Relaxed structures: Fm-3m Na2Se(111) on P-3m1 BaMg2Bi2(0001)

1 cell of Na2Se(111) on 1 of BaMg2Bi2(0001), with [1-10] along [11-20]; the film is strained by +2.1% and +2.1% in the plane and −1.1% along its normal. The learned potential PET-MAD placed the film on the substrate, for up to three pairs of terminations. DFT then relaxed up to 6 Å on each side of the interface, with the rest of the substrate held and the rest of the film rigid, and the same atoms of each slab alone.

The interface (3 Ba, 6 Bi, 6 Mg, 10 Na and 5 Se atoms), relaxed in r2SCAN+rVV10:
30
Lattice="4.8605 0 0 -2.4302 4.2093 0 0 0 56" pbc="T T F"
Mg 2.427 1.406 7.382
Bi -0.001 2.807 7.934
Ba 0.003 0.004 10.235
Bi 2.43 1.403 12.438
Mg 0 2.806 13.369
Mg 2.43 1.403 15.384
Bi 0 2.806 16.316
Ba 0 0 18.501
Bi 2.43 1.403 20.686
Mg 0 2.806 21.618
Mg 2.43 1.403 23.632
Bi 0 2.806 24.564
Ba 2.43 4.208 26.739
Bi 2.428 1.403 29.006
Mg -0.001 2.805 29.823
Na 4.858 0 31.409
Se -0.002 2.806 32.488
Na 2.43 1.403 33.303
Na 0.003 2.799 35.358
Se 2.431 1.398 36.256
Na 2.432 4.204 37.201
Na 2.432 1.398 39.159
Se 2.431 4.204 40.104
Na 0.001 2.801 41.048
Na 2.432 4.204 43.007
Se 0.001 2.801 43.951
Na 2.426 1.395 44.898
Na 0.011 2.807 46.835
Se 2.437 1.398 47.832
Na -2.426 4.206 48.651

The strained slab of Fm-3m Na2Se(111) alone (10 Na and 5 Se atoms), relaxed in r2SCAN+rVV10:
15
Lattice="4.8605 0 0 -2.4302 4.2093 0 0 0 30.24" pbc="T T F"
Na 0.007 0.002 6.584
Se 0.003 2.802 7.391
Na 2.434 1.398 8.377
Na 0 2.806 10.316
Se 2.431 1.397 11.261
Na 2.432 4.203 12.206
Na 2.432 1.397 14.164
Se 2.431 4.203 15.109
Na 0.001 2.8 16.053
Na 2.432 4.203 18.012
Se 0.001 2.8 18.956
Na 2.426 1.394 19.902
Na 0.011 2.806 21.84
Se 2.437 1.397 22.837
Na -2.426 4.205 23.656
